Relaxed crystal structures

HgMnBr4 (R-3m), relaxed in r2SCAN+U+rVV10:
{"group": "R-3m", "cell": {"a": 3.942, "c": 37.711}, "sites": [["Hg", "3a", 0, 0, 0], ["Mn", "3b", 0, 0, 0.5], ["Br", "6c", 0, 0, 0.206], ["Br", "6c", 0, 0, 0.3769]]}

CsMnBr4 (P4/mbm), relaxed in r2SCAN+U+rVV10:
{"group": "P4/mbm", "cell": {"a": 7.309, "c": 8.117}, "sites": [["Mn", "2d", 0, 0.5, 0], ["Cs", "2b", 0, 0, 0.5], ["Br", "4g", 0.2386, 0.7386, 0], ["Br", "4f", 0, 0.5, 0.3053]]}
